Relaxed point defects in K2Mg2PAs (P4mm)

Each is one defect in a periodic cell, named by the atoms that it adds and removes. Nearby atoms may have rearranged, and its site needn't be the most stable one. Unless it was free, the lattice is the bulk crystal's, which may come from another functional.

One interstitial Mg atom (As8K16Mg17P8, charge +2), relaxed in r2SCAN:
49
Lattice="0 8.9937 -7.6668 8.9937 0 -7.6668 -8.9937 0 -7.6668" pbc="T T T"
K 0.079 4.541 -18.125
K -4.668 8.992 -18.098
As -2.113 6.821 -16.848
As 2.237 6.89 -16.725
Mg 0.027 2.25 -15.375
Mg -2.203 4.523 -15.412
Mg -4.48 6.772 -15.36
Mg 2.263 4.47 -15.317
Mg 4.596 6.761 -15.305
Mg 0.029 6.649 -15.198
P 0.081 0.002 -14.066
P -4.472 4.538 -14.025
P 4.526 4.465 -14.035
P 0.029 4.466 -13.935
K 2.203 2.132 -12.588
K -2.298 2.709 -12.639
K 6.697 6.306 -12.643
K 2.309 6.625 -12.567
K -2.269 6.769 -12.598
K -6.792 6.874 -12.583
K -1.653 0.002 -11.545
K 4.506 0.004 -10.474
K 0.087 4.459 -10.46
K 4.468 4.426 -10.443
K -4.528 4.579 -10.436
As -2.101 2.174 -9.177
As -6.713 2.283 -9.188
As 6.763 2.263 -9.181
As -2.226 6.739 -9.184
As 2.283 6.713 -9.187
Mg 0.45 0.019 -9.097
As 2.237 2.112 -9.059
Mg -6.715 0.003 -7.72
Mg 6.831 0.003 -7.686
Mg -4.482 2.226 -7.695
Mg -2.2 4.48 -7.749
Mg 0.029 6.752 -7.713
Mg -2.266 0 -7.636
Mg 4.595 2.243 -7.634
Mg 2.266 4.53 -7.647
Mg 0.034 2.356 -7.517
Mg 2.517 0.002 -7.332
P -4.476 0.005 -6.311
P 0.068 0.005 -6.343
P 0.027 4.538 -6.266
P 4.712 0.003 -6.122
K -2.269 2.23 -4.931
K 2.315 2.377 -4.894
K 0.03 0.004 -2.837

One interstitial Mg atom (As8K16Mg17P8, charge +1, atomic moments summing to 0.4 μB), relaxed in r2SCAN:
49
Lattice="0 8.9937 -7.6668 8.9937 0 -7.6668 -8.9937 0 -7.6668" pbc="T T T"
K 0.066 4.543 -18.095
Mg 0.979 8.987 -17.418
As -2.226 6.752 -16.843
As 2.337 6.824 -16.699
Mg 0.011 2.266 -15.352
Mg -2.231 4.537 -15.388
Mg 2.268 4.481 -15.275
Mg -4.489 6.761 -15.337
Mg 0.014 6.763 -15.311
Mg 4.596 6.754 -15.244
P 0.046 0.001 -14.056
P -4.486 4.536 -13.959
P 0.015 4.53 -13.96
P 4.513 4.468 -13.943
K 2.19 2.132 -12.581
K -2.255 2.694 -12.633
K 6.759 6.321 -12.632
K 2.257 6.644 -12.56
K -2.24 6.798 -12.623
K -6.8 6.863 -12.585
K -1.723 0.014 -11.465
K 4.583 0.003 -10.462
K -4.713 0.007 -10.41
K 4.477 4.44 -10.438
K 0.066 4.46 -10.432
K -4.52 4.563 -10.425
As -6.735 2.292 -9.152
As -2.236 2.256 -9.18
As -2.24 6.739 -9.15
As 2.261 6.71 -9.159
As 6.754 2.263 -9.15
As 2.332 2.167 -9.04
Mg -6.729 0.003 -7.686
Mg -2.218 0.006 -7.726
Mg 6.808 0.004 -7.655
Mg -4.49 2.242 -7.664
Mg 0.011 2.236 -7.653
Mg -2.23 4.466 -7.719
Mg 0.013 6.734 -7.691
Mg 4.593 2.249 -7.584
Mg 2.268 4.517 -7.619
Mg 2.431 0.005 -7.325
P -4.467 0.004 -6.314
P 0.04 0.005 -6.286
P 0.016 4.469 -6.301
P 4.663 0.004 -6.107
K -2.237 2.207 -4.956
K 2.252 2.362 -4.891
K 0.013 0.004 -2.775

P in place of one K atom (As8K15Mg16P9, charge +2), loosely relaxed in r2SCAN:
48
Lattice="0 8.9937 -7.6668 8.9937 0 -7.6668 -8.9937 0 -7.6668" pbc="T T T"
K 0.007 4.466 -18.188
K -4.489 8.915 -18.222
K 4.497 8.909 -18.226
As 2.336 6.674 -16.861
As -2.321 6.688 -16.85
Mg 0.007 6.657 -15.604
Mg 0 2.247 -15.461
Mg -6.749 8.956 -15.457
Mg 6.753 8.957 -15.462
Mg -2.273 4.448 -15.407
Mg 2.28 4.446 -15.398
Mg -4.556 6.673 -15.385
Mg 4.559 6.67 -15.381
Mg -2.433 8.865 -15.414
Mg 2.433 8.855 -15.42
P 0.001 0.026 -14.174
P 0.003 4.492 -14.071
P -4.535 4.417 -14.039
P 4.537 4.423 -14
P -4.538 8.942 -13.988
P 4.536 8.938 -13.993
K -2.287 6.633 -12.738
K 2.293 6.626 -12.731
K -2.065 2.089 -12.626
K 2.059 2.088 -12.615
K -6.967 7.003 -12.506
K 6.964 7.003 -12.5
K -4.488 4.497 -10.574
K -0.004 4.515 -10.585
K 4.494 4.497 -10.552
K 0.005 8.983 -10.509
As -6.671 2.215 -9.255
As 6.674 2.219 -9.262
As -2.235 6.682 -9.266
As 2.24 6.68 -9.264
As -2.028 2.182 -9.151
P 0 0.697 -9.065
As 2.01 2.176 -9.146
Mg -0.001 6.791 -7.788
Mg -4.565 2.189 -7.615
Mg 4.564 2.183 -7.631
Mg -2.221 4.603 -7.601
Mg 2.215 4.603 -7.609
Mg -0.004 2.602 -7.374
P 0.003 0.107 -6.779
P -0.004 4.689 -6.171
K 2.382 2.252 -4.953
K -2.379 2.258 -4.946

P in place of one K atom (As8K15Mg16P9, charge -2), relaxed in r2SCAN:
48
Lattice="0 8.9937 -7.6668 8.9937 0 -7.6668 -8.9937 0 -7.6668" pbc="T T T"
P -0.24 8.751 -21.757
K 0.052 4.496 -18.081
As -2.223 6.77 -16.935
As 2.292 6.779 -16.837
Mg -2.222 4.562 -15.367
Mg -4.432 6.771 -15.368
Mg 0.016 6.82 -15.408
Mg 4.522 6.775 -15.385
Mg 2.273 4.495 -15.26
Mg 0.156 2.314 -15.12
P 4.556 4.555 -13.98
P -0.031 4.704 -14.044
P -4.294 8.961 -14.044
P -4.44 4.555 -13.915
P 1.168 1.175 -13.042
K -2.098 2.158 -12.657
K -6.836 6.899 -12.656
K 6.712 6.709 -12.65
K -2.19 6.8 -12.599
K 2.244 6.785 -12.633
K 4.08 0.309 -10.813
K 0.316 4.067 -10.823
K 4.432 4.428 -10.548
K -4.474 4.518 -10.47
K -4.497 0.049 -10.416
K 0.051 0.048 -10.414
As -6.715 2.277 -9.172
As -2.213 2.289 -9.171
As -2.23 6.763 -9.209
As 6.772 2.304 -9.137
As 2.307 6.767 -9.142
As 2.302 2.297 -9.001
Mg 6.645 0.037 -7.786
Mg 0.041 6.643 -7.788
Mg -2.174 0.014 -7.741
Mg 2.296 0.03 -7.65
Mg 0.032 2.294 -7.651
Mg -2.216 4.52 -7.719
Mg -4.495 2.273 -7.595
Mg 4.538 2.299 -7.621
Mg 2.299 4.535 -7.625
Mg -6.683 0.159 -7.45
P 0.038 0.039 -6.299
P 4.497 0.013 -6.262
P 0.014 4.496 -6.264
K -2.207 2.245 -4.967
K 2.274 2.275 -4.983
K 0.046 0.042 -2.688

P in place of one K atom (As8K15Mg16P9, charge -4), relaxed in r2SCAN:
48
Lattice="0 8.9937 -7.6668 8.9937 0 -7.6668 -8.9937 0 -7.6668" pbc="T T T"
P -0.216 8.779 -21.732
K 0.081 4.416 -17.952
As -2.246 6.745 -17.045
As 2.248 6.805 -16.872
Mg -2.305 4.525 -15.483
Mg -4.468 6.688 -15.484
Mg -0.028 6.8 -15.482
Mg 4.519 6.802 -15.48
Mg -2.191 8.964 -15.483
Mg 6.691 8.974 -15.48
Mg 2.249 8.986 -15.347
Mg 0.27 2.251 -14.788
Mg 2.251 4.228 -14.788
P -0.225 4.72 -14.058
P 4.718 4.717 -14.067
P -4.27 8.766 -14.059
P -4.499 4.494 -13.957
P 2.246 2.252 -12.967
K -2.324 2.259 -12.654
K -6.733 6.669 -12.653
K 6.747 6.745 -12.673
K 2.239 6.817 -12.654
K -2.248 6.746 -12.622
K 4.137 0.364 -10.856
K 0.362 4.133 -10.854
K 0.333 0.331 -10.845
K 4.166 4.162 -10.848
K -4.577 0.078 -10.284
K -4.576 4.415 -10.264
As -2.245 6.746 -9.35
As -2.185 2.247 -9.207
As 6.685 2.25 -9.206
As 2.252 6.681 -9.209
As -6.742 2.249 -9.105
As 2.249 2.246 -8.947
Mg -2.191 4.517 -7.813
Mg -0.016 6.691 -7.812
Mg -0.005 2.247 -7.68
Mg 4.503 2.248 -7.681
Mg 2.25 4.501 -7.683
Mg -6.743 0.277 -7.109
Mg -4.763 2.25 -7.118
P 0.003 0.001 -6.29
P 4.497 0.002 -6.289
P 0.003 4.496 -6.29
K -2.176 2.238 -4.986
K 2.251 2.248 -5.038
K 0.084 0.081 -2.598

P in place of one K atom (As8K15Mg16P9, charge +1, atomic moments summing to 0.5 μB), relaxed in r2SCAN:
48
Lattice="0 8.9937 -7.6668 8.9937 0 -7.6668 -8.9937 0 -7.6668" pbc="T T T"
K 0.014 4.468 -18.196
K -4.497 8.927 -18.229
K 4.524 8.98 -18.193
As 2.305 6.686 -16.862
As -2.361 6.642 -16.826
Mg -0.008 6.658 -15.57
Mg 0.019 2.243 -15.44
Mg -2.259 4.436 -15.352
Mg 2.282 4.457 -15.384
Mg 4.535 6.712 -15.384
Mg -6.76 8.967 -15.441
Mg 6.748 8.974 -15.441
Mg -4.569 6.662 -15.328
Mg -2.533 8.814 -15.334
P -0.005 0.004 -14.143
P 4.544 4.448 -14.002
P 0.024 4.491 -14.035
P 4.501 8.97 -14.035
P -4.468 4.466 -13.928
P -4.588 8.954 -13.931
K 2.294 6.699 -12.773
K -2.264 6.632 -12.677
K -2.101 2.1 -12.625
K 2.045 2.056 -12.532
K -6.942 6.939 -12.52
K 6.938 6.948 -12.533
K 0.066 4.496 -10.563
K 4.511 4.482 -10.582
K -4.495 4.493 -10.535
K 0.006 8.987 -10.486
As 2.265 6.727 -9.252
As -6.681 2.225 -9.246
As 6.757 2.237 -9.247
As 2.351 2.361 -9.16
As -2.226 6.68 -9.247
As -2.17 2.17 -9.141
P -0.455 0.449 -9.022
Mg 2.331 0.008 -7.907
Mg 0.025 6.758 -7.773
Mg 4.556 2.258 -7.687
Mg 0.178 2.531 -7.67
Mg 2.33 4.567 -7.662
Mg -4.569 2.2 -7.608
Mg -2.202 4.569 -7.607
P -0.086 0.085 -6.752
P 0.038 4.586 -6.265
K -2.27 2.271 -5.009
K 2.358 2.262 -5.011

P in place of one K atom (As8K15Mg16P9, charge -1, atomic moments summing to 0.5 μB), relaxed in r2SCAN:
48
Lattice="0 8.9937 -7.6668 8.9937 0 -7.6668 -8.9937 0 -7.6668" pbc="T T T"
P -0.173 8.821 -21.666
K 0.047 4.526 -18.119
As -2.229 6.761 -16.899
As 2.282 6.773 -16.824
Mg -2.234 4.548 -15.365
Mg -4.445 6.761 -15.365
Mg 0.016 6.798 -15.39
Mg 4.519 6.769 -15.37
Mg 0.124 2.326 -15.29
Mg 2.279 4.481 -15.265
P 4.551 4.55 -13.98
P -0.025 4.619 -14.02
P -4.372 8.965 -14.014
P -4.447 4.545 -13.915
P 1.226 1.277 -13.128
K -2.154 2.234 -12.638
K 6.704 6.705 -12.621
K -6.75 6.835 -12.639
K -2.21 6.78 -12.605
K 2.259 6.768 -12.632
K 4.217 0.25 -10.687
K 0.261 4.193 -10.7
K 4.405 4.401 -10.557
K -4.473 4.514 -10.453
K -4.47 0.043 -10.445
K 0.067 0.069 -10.448
As -6.711 2.279 -9.223
As -2.219 2.279 -9.153
As -2.219 6.774 -9.194
As 6.778 2.282 -9.139
As 2.29 6.777 -9.142
As 2.292 2.286 -9.006
Mg 6.655 0.028 -7.783
Mg 0.036 6.658 -7.792
Mg -2.196 0.013 -7.719
Mg -2.221 4.519 -7.705
Mg 2.287 0.023 -7.643
Mg -6.676 0.133 -7.594
Mg -4.509 2.275 -7.594
Mg 0.026 2.286 -7.644
Mg 4.528 2.29 -7.617
Mg 2.293 4.528 -7.624
P 0.024 0.022 -6.282
P 4.525 0.01 -6.265
P 0.013 4.529 -6.267
K -2.223 2.257 -4.965
K 2.275 2.275 -4.984
K 0.038 0.029 -2.777

P in place of one K atom (As8K15Mg16P9, charge -3, atomic moments summing to 0.5 μB), relaxed in r2SCAN:
48
Lattice="0 8.9937 -7.6668 8.9937 0 -7.6668 -8.9937 0 -7.6668" pbc="T T T"
P -0.21 8.79 -21.733
K 0.051 4.451 -18.009
As -2.247 6.745 -16.932
As 2.243 6.767 -16.835
Mg 4.531 6.789 -15.467
Mg 6.696 8.957 -15.468
Mg -2.287 4.507 -15.423
Mg -4.489 6.713 -15.422
Mg -0.006 6.778 -15.422
Mg -2.208 8.984 -15.423
Mg 2.245 8.978 -15.318
Mg 0.192 2.215 -14.997
Mg 2.285 4.275 -14.963
P 4.709 4.7 -14.066
P -0.134 4.623 -13.997
P -4.361 8.868 -13.996
P 4.502 8.987 -13.956
P -4.485 4.51 -13.928
P -0.009 8.98 -13.928
P 2.248 2.251 -13.043
K -6.766 6.72 -12.65
K 2.271 6.769 -12.65
K -2.275 2.227 -12.65
K -2.247 6.745 -12.643
K 6.747 6.745 -12.638
K 0.33 0.327 -10.807
K 4.169 4.168 -10.807
K 4.211 0.285 -10.723
K 0.288 4.21 -10.723
K -4.551 4.444 -10.356
K -4.544 0.044 -10.342
As -2.247 6.745 -9.366
As -6.744 2.248 -9.197
As -2.224 2.24 -9.168
As 6.724 2.255 -9.168
As 2.258 6.721 -9.169
As 2.25 2.247 -8.937
Mg -2.197 4.533 -7.801
Mg -0.031 6.701 -7.8
Mg 2.254 4.511 -7.652
Mg -0.011 2.244 -7.649
Mg 4.511 2.253 -7.649
Mg -6.779 0.224 -7.293
Mg -4.687 2.282 -7.329
P -0.004 4.503 -6.29
K 2.25 2.248 -5.024
K -2.22 2.27 -4.982
K 0.059 0.051 -2.69

P in place of one Mg atom (As8K16Mg15P9, charge +1), relaxed in r2SCAN:
48
Lattice="0 8.9937 -7.6668 8.9937 0 -7.6668 -8.9937 0 -7.6668" pbc="T T T"
K -0.009 4.508 -18.162
K -4.491 8.992 -18.143
As -2.253 6.744 -16.848
As 2.252 6.725 -16.84
Mg -0.03 2.275 -15.356
Mg -2.251 4.498 -15.357
Mg -4.472 6.723 -15.355
Mg -0.002 6.742 -15.358
Mg 4.497 6.742 -15.357
Mg 2.248 4.517 -15.308
P 0.05 0 -14.029
P -4.496 4.502 -13.967
P -0.004 4.492 -13.965
P 4.496 4.492 -13.972
P 4.503 8.99 -13.982
K 2.246 2.231 -12.661
K -6.741 6.764 -12.663
K -2.263 2.257 -12.639
K -2.238 6.738 -12.639
K 6.733 6.737 -12.643
K 2.25 6.77 -12.643
K 0.015 0.001 -10.488
K 4.482 0 -10.493
K -4.486 4.503 -10.49
K -0.012 4.488 -10.493
K 4.504 4.487 -10.493
As -2.252 2.25 -9.177
As 2.245 2.269 -9.173
As 6.747 2.252 -9.182
As -2.247 6.743 -9.177
As -6.746 2.188 -9.129
As 2.245 6.803 -9.134
P -6.752 0.001 -7.67
Mg -2.221 0.002 -7.73
Mg 2.248 0 -7.695
Mg 6.716 -0.001 -7.732
Mg -4.47 2.272 -7.687
Mg -0.002 2.253 -7.691
Mg 4.498 2.253 -7.692
Mg -2.25 4.497 -7.69
Mg -0.029 6.721 -7.69
Mg 2.246 4.478 -7.642
P -4.545 0.002 -6.359
P -0.007 0.006 -6.317
P -0.002 4.503 -6.304
K 2.246 2.227 -4.975
K -2.237 2.261 -4.976
K -0.008 0.002 -2.806

P in place of one Mg atom (As8K16Mg15P9, charge +2, atomic moments summing to 0.5 μB), relaxed in r2SCAN:
48
Lattice="0 8.9937 -7.6668 8.9937 0 -7.6668 -8.9937 0 -7.6668" pbc="T T T"
P 0.273 8.991 -21.778
K -0.009 4.512 -18.155
As -2.261 6.739 -16.845
As 2.249 6.718 -16.824
Mg -0.029 2.31 -15.363
Mg -4.47 6.684 -15.364
Mg -0.009 6.741 -15.353
Mg 4.503 6.74 -15.353
Mg -2.25 4.497 -15.349
Mg 2.249 4.53 -15.277
P -4.494 4.503 -13.955
P -0.004 4.493 -13.957
P 4.5 4.494 -13.96
P 4.542 8.992 -13.981
K -2.269 2.277 -12.634
K 2.245 2.291 -12.624
K -6.745 6.704 -12.624
K -2.23 6.719 -12.634
K 6.725 6.714 -12.635
K 2.249 6.785 -12.632
K -4.484 -0.001 -10.49
K 0.045 0 -10.496
K 4.453 0 -10.497
K -4.485 4.51 -10.487
K -0.012 4.483 -10.489
K 4.504 4.481 -10.486
As -2.258 2.253 -9.176
As 2.246 2.276 -9.158
As 6.756 2.255 -9.178
As -2.24 6.742 -9.176
As -6.747 2.137 -9.102
As 2.247 6.858 -9.101
Mg -2.221 0.001 -7.788
Mg 6.716 -0.001 -7.787
P -6.749 0 -7.706
Mg 2.247 0.001 -7.686
Mg -4.469 2.312 -7.698
Mg -0.008 2.255 -7.687
Mg 4.503 2.255 -7.685
Mg -2.25 4.497 -7.684
Mg -0.03 6.683 -7.697
Mg 2.247 4.465 -7.61
P -4.774 0.004 -6.448
P -0.047 0.004 -6.315
P -0.005 4.501 -6.293
K 2.246 2.211 -4.965
K -2.232 2.282 -4.969
K -0.016 0.002 -2.821

As in place of one K atom (As9K15Mg16P8, charge +2), loosely relaxed in r2SCAN:
48
Lattice="0 8.9937 -7.6668 8.9937 0 -7.6668 -8.9937 0 -7.6668" pbc="T T T"
K 0.009 4.488 -18.194
K -4.486 8.938 -18.215
K 4.489 8.929 -18.219
As -2.291 6.725 -16.836
As 2.309 6.706 -16.845
Mg 0 2.244 -15.457
Mg 0.008 6.628 -15.525
Mg -6.756 8.966 -15.454
Mg 6.76 8.966 -15.456
Mg 2.274 4.447 -15.387
Mg -2.265 4.45 -15.397
Mg -4.558 6.694 -15.381
Mg 4.56 6.688 -15.374
Mg -2.44 8.899 -15.369
Mg 2.439 8.886 -15.374
P 0.002 0.018 -14.158
P -4.531 4.433 -14.054
P 4.533 4.438 -14.005
P 0.003 4.477 -14.045
P -4.553 8.956 -13.977
P 4.55 8.951 -13.982
K -2.293 6.64 -12.718
K 2.304 6.627 -12.707
K -2.077 2.095 -12.627
K 2.077 2.095 -12.617
K -6.952 6.972 -12.526
K 6.949 6.97 -12.52
K -4.496 4.505 -10.575
K -0.004 4.499 -10.572
K 4.498 4.499 -10.536
K 0.003 8.985 -10.524
As -6.691 2.227 -9.255
As 6.691 2.233 -9.26
As -2.239 6.695 -9.263
As 2.244 6.694 -9.264
As 0.001 0.519 -9.188
As -2.104 2.191 -9.164
As 2.085 2.181 -9.161
Mg 0.001 6.783 -7.786
Mg 4.564 2.193 -7.65
Mg -4.562 2.2 -7.637
Mg -2.224 4.589 -7.625
Mg 2.217 4.593 -7.634
Mg -0.004 2.547 -7.454
P 0 0.063 -6.718
P -0.003 4.646 -6.21
K -2.366 2.28 -4.954
K 2.363 2.275 -4.961

As in place of one K atom (As9K15Mg16P8, charge -2), loosely relaxed in r2SCAN:
48
Lattice="0 8.9937 -7.6668 8.9937 0 -7.6668 -8.9937 0 -7.6668" pbc="T T T"
P -0.21 8.78 -21.797
K 0.052 4.497 -18.085
As -2.227 6.766 -16.944
As 2.292 6.772 -16.827
Mg -2.228 4.56 -15.377
Mg -4.432 6.764 -15.378
Mg 0.011 6.813 -15.406
Mg 4.521 6.772 -15.381
Mg 2.268 4.484 -15.251
Mg 0.141 2.311 -15.15
P -4.298 8.947 -14.051
P 4.557 4.556 -13.978
P -0.044 4.698 -14.049
P -4.441 4.553 -13.916
As 1.252 1.251 -12.944
K -2.104 2.176 -12.651
K 6.731 6.729 -12.662
K -2.197 6.795 -12.603
K 2.242 6.78 -12.637
K -6.818 6.889 -12.65
K 4.097 0.293 -10.802
K 0.292 4.097 -10.802
K 4.425 4.422 -10.56
K -4.478 4.513 -10.464
K -4.494 0.05 -10.42
K 0.03 0.028 -10.362
As -6.715 2.276 -9.181
As -2.221 2.29 -9.16
As 6.76 2.303 -9.153
As -2.23 6.762 -9.211
As 2.307 6.757 -9.155
As 2.299 2.296 -8.997
Mg 6.644 0.04 -7.794
Mg 0.043 6.641 -7.795
Mg -2.181 0.009 -7.74
Mg -2.22 4.52 -7.715
Mg 2.296 0.028 -7.648
Mg -4.508 2.266 -7.584
Mg 0.03 2.295 -7.648
Mg 4.536 2.3 -7.624
Mg 2.301 4.533 -7.625
Mg -6.684 0.14 -7.484
P 0.036 0.036 -6.3
P 4.506 0.014 -6.264
P 0.015 4.504 -6.263
K -2.213 2.242 -4.971
K 2.276 2.274 -4.986
K 0.044 0.04 -2.698

As in place of one K atom (As9K15Mg16P8, charge -4), relaxed in r2SCAN:
48
Lattice="0 8.9937 -7.6668 8.9937 0 -7.6668 -8.9937 0 -7.6668" pbc="T T T"
P -0.212 8.78 -21.742
K 0.072 4.424 -17.976
As -2.247 6.745 -17.055
As 2.248 6.789 -16.858
Mg -2.302 4.531 -15.481
Mg -4.463 6.692 -15.481
Mg -0.033 6.798 -15.48
Mg 4.524 6.797 -15.479
Mg -2.194 8.958 -15.48
Mg 6.695 8.969 -15.478
Mg 2.248 8.982 -15.332
Mg 0.245 2.251 -14.841
Mg 2.25 4.255 -14.842
P -0.223 4.719 -14.066
P 4.714 4.712 -14.076
P -4.274 8.771 -14.065
P -4.493 4.501 -13.95
P 4.502 8.99 -13.955
P -0.003 8.989 -13.949
As 2.247 2.25 -12.884
K -2.285 2.257 -12.656
K -6.736 6.706 -12.653
K 6.747 6.746 -12.684
K 2.24 6.779 -12.655
K -2.248 6.746 -12.629
K 0.306 0.305 -10.81
K 4.167 0.33 -10.81
K 0.33 4.167 -10.809
K 4.194 4.191 -10.811
K -4.569 0.07 -10.309
K -4.567 4.422 -10.292
As -2.245 6.746 -9.36
As -2.204 2.244 -9.189
As 6.702 2.251 -9.19
As 2.253 6.698 -9.193
As -6.743 2.25 -9.125
As 2.25 2.245 -8.927
Mg -2.194 4.521 -7.811
Mg -0.021 6.694 -7.811
Mg -0.008 2.245 -7.666
Mg 4.508 2.249 -7.666
Mg 2.251 4.505 -7.668
Mg -6.743 0.251 -7.167
Mg -4.738 2.25 -7.175
P -0.002 4.5 -6.288
K -2.211 2.24 -4.988
K 2.251 2.247 -5.04
K 0.078 0.073 -2.625

As in place of one K atom (As9K15Mg16P8, charge +1, atomic moments summing to 0.5 μB), loosely relaxed in r2SCAN:
48
Lattice="0 8.9937 -7.6668 8.9937 0 -7.6668 -8.9937 0 -7.6668" pbc="T T T"
P 0.002 8.979 -21.829
K 0.007 4.498 -18.17
K -4.465 8.928 -18.184
K 4.469 8.925 -18.185
As -2.274 6.707 -16.835
As 2.285 6.699 -16.839
Mg 0.004 6.734 -15.461
Mg 0.002 2.235 -15.449
Mg -2.257 4.465 -15.386
Mg 2.264 4.464 -15.378
Mg -4.515 6.699 -15.385
Mg 4.517 6.695 -15.378
Mg -2.195 8.906 -15.371
Mg 2.198 8.9 -15.367
Mg 6.74 8.948 -15.449
Mg -6.737 8.952 -15.449
P -4.548 4.424 -14.036
P 4.55 4.427 -14.002
P 0.001 4.457 -14.044
P -4.49 8.957 -14.019
P 4.494 8.953 -14.015
P 0.002 8.956 -13.907
K -2.243 6.696 -12.699
K 2.249 6.689 -12.689
K -2.071 2.107 -12.649
K 2.069 2.108 -12.64
K -6.936 6.932 -12.545
K 6.933 6.929 -12.54
K -4.505 4.51 -10.56
K -0.003 4.559 -10.575
K 4.508 4.502 -10.543
K 0.002 8.969 -10.512
As -0.007 1.084 -9.945
As -6.683 2.226 -9.231
As -2.102 2.238 -9.199
As 2.089 2.233 -9.188
As 6.687 2.227 -9.232
As -2.253 6.686 -9.239
As 2.255 6.686 -9.236
Mg -0.001 6.744 -7.782
Mg -4.578 2.192 -7.606
Mg 4.579 2.183 -7.615
Mg -2.203 4.552 -7.639
Mg 2.197 4.554 -7.644
Mg -0.001 2.255 -7.393
P -0.002 4.531 -6.256
K -2.322 2.209 -4.92
K 2.324 2.204 -4.928

As in place of one K atom (As9K15Mg16P8, charge -1, atomic moments summing to 0.5 μB), loosely relaxed in r2SCAN:
48
Lattice="0 8.9937 -7.6668 8.9937 0 -7.6668 -8.9937 0 -7.6668" pbc="T T T"
P -0.124 8.87 -21.715
K 0.045 4.527 -18.126
As -2.23 6.758 -16.904
As 2.28 6.765 -16.814
Mg -2.243 4.542 -15.374
Mg -4.449 6.75 -15.374
Mg 0.012 6.79 -15.386
Mg 4.518 6.768 -15.365
Mg 0.102 2.314 -15.328
Mg 2.27 4.463 -15.258
P 4.549 4.547 -13.979
P -0.038 4.603 -14.022
P -4.386 8.951 -14.019
P -4.448 4.543 -13.915
As 1.351 1.396 -13.041
K -2.151 2.242 -12.634
K 6.728 6.728 -12.636
K -6.747 6.839 -12.635
K -2.219 6.772 -12.604
K 2.258 6.758 -12.637
K 4.227 0.235 -10.666
K 0.239 4.214 -10.672
K 4.395 4.391 -10.565
K -4.467 0.041 -10.455
K 0.06 0.061 -10.416
K -4.477 4.512 -10.446
As -6.712 2.277 -9.241
As 6.76 2.284 -9.161
As -2.213 6.779 -9.182
As 2.289 6.759 -9.161
As -2.226 2.277 -9.144
As 2.286 2.282 -8.997
Mg 6.661 0.04 -7.778
Mg 0.045 6.662 -7.782
Mg -2.203 0.008 -7.717
Mg -2.224 4.517 -7.699
Mg 2.285 0.018 -7.638
Mg -6.682 0.108 -7.641
Mg -4.527 2.266 -7.588
Mg 0.021 2.283 -7.638
Mg 4.524 2.289 -7.618
Mg 2.292 4.523 -7.622
P 0.017 0.015 -6.281
P 4.53 0.01 -6.262
P 0.013 4.531 -6.264
K -2.233 2.257 -4.97
K 2.274 2.273 -4.988
K 0.031 0.024 -2.787

As in place of one K atom (As9K15Mg16P8, charge -3, atomic moments summing to 0.5 μB), relaxed in r2SCAN:
48
Lattice="0 8.9937 -7.6668 8.9937 0 -7.6668 -8.9937 0 -7.6668" pbc="T T T"
P -0.201 8.795 -21.741
K 0.048 4.452 -18.025
As -2.247 6.745 -16.94
As 2.242 6.76 -16.831
Mg 4.534 6.787 -15.467
Mg 6.701 8.956 -15.468
Mg -2.284 4.509 -15.421
Mg -4.485 6.713 -15.42
Mg -0.01 6.778 -15.42
Mg -2.211 8.981 -15.421
Mg 2.246 8.976 -15.307
Mg 0.178 2.217 -15.03
Mg 2.282 4.305 -15.015
P 4.701 4.694 -14.074
P -0.128 4.621 -14.006
P -4.367 8.87 -14.005
P 4.508 8.982 -13.956
P -4.482 4.512 -13.924
P -0.013 8.978 -13.925
As 2.241 2.257 -12.95
K -2.248 2.227 -12.65
K -6.766 6.744 -12.65
K -2.247 6.745 -12.652
K 2.27 6.743 -12.651
K 6.747 6.745 -12.649
K 0.293 0.291 -10.764
K 4.207 4.205 -10.764
K 4.218 0.279 -10.706
K 0.281 4.218 -10.705
K -4.541 0.043 -10.358
K -4.548 4.444 -10.37
As -2.247 6.745 -9.37
As -6.744 2.248 -9.205
As -2.23 2.239 -9.164
As 6.73 2.256 -9.164
As 2.259 6.728 -9.164
As 2.251 2.247 -8.918
Mg -2.201 4.533 -7.801
Mg -0.033 6.703 -7.8
Mg -0.013 2.243 -7.64
Mg 4.514 2.252 -7.639
Mg 2.255 4.512 -7.642
Mg -4.675 2.281 -7.36
Mg -6.777 0.196 -7.342
P -0.008 4.507 -6.29
K 2.25 2.248 -5.026
K -2.244 2.27 -4.983
K 0.057 0.051 -2.702

As in place of one Mg atom (As9K16Mg15P8, charge +1), relaxed in r2SCAN:
48
Lattice="0 8.9937 -7.6668 8.9937 0 -7.6668 -8.9937 0 -7.6668" pbc="T T T"
K -0.014 4.514 -18.165
K -4.482 8.993 -18.157
As -2.252 6.744 -16.849
As 2.251 6.727 -16.842
Mg -0.038 2.276 -15.353
Mg -2.25 4.498 -15.358
Mg -4.462 6.72 -15.352
Mg -0.001 6.741 -15.359
Mg 4.495 6.743 -15.359
Mg 2.247 4.523 -15.31
P -0.029 0.001 -13.981
P -4.497 4.501 -13.968
P -0.003 4.493 -13.965
P 4.495 4.492 -13.973
P 4.496 8.99 -13.982
K 2.25 6.768 -12.651
K 2.244 2.239 -12.646
K -2.271 2.26 -12.637
K -2.231 6.734 -12.637
K 6.726 6.734 -12.641
K -6.742 6.756 -12.648
K 0.012 0.002 -10.485
K 4.485 -0.001 -10.488
K -4.479 4.51 -10.495
K -0.018 4.483 -10.496
K 4.512 4.48 -10.498
As -6.746 2.238 -9.165
As -2.252 2.25 -9.179
As 2.244 2.268 -9.175
As 6.746 2.252 -9.184
As -2.247 6.743 -9.179
As 2.247 6.755 -9.168
As -6.748 -0.001 -7.669
Mg -2.209 0.002 -7.729
Mg 2.248 0 -7.697
Mg 6.703 0 -7.73
Mg -4.462 2.273 -7.685
Mg -0.001 2.253 -7.692
Mg 4.497 2.253 -7.693
Mg -2.249 4.497 -7.691
Mg -0.036 6.721 -7.686
Mg 2.247 4.472 -7.643
P -4.469 0.001 -6.311
P -0.001 0.005 -6.318
P -0.001 4.504 -6.304
K 2.246 2.229 -4.983
K -2.231 2.263 -4.974
K -0.018 0.003 -2.822
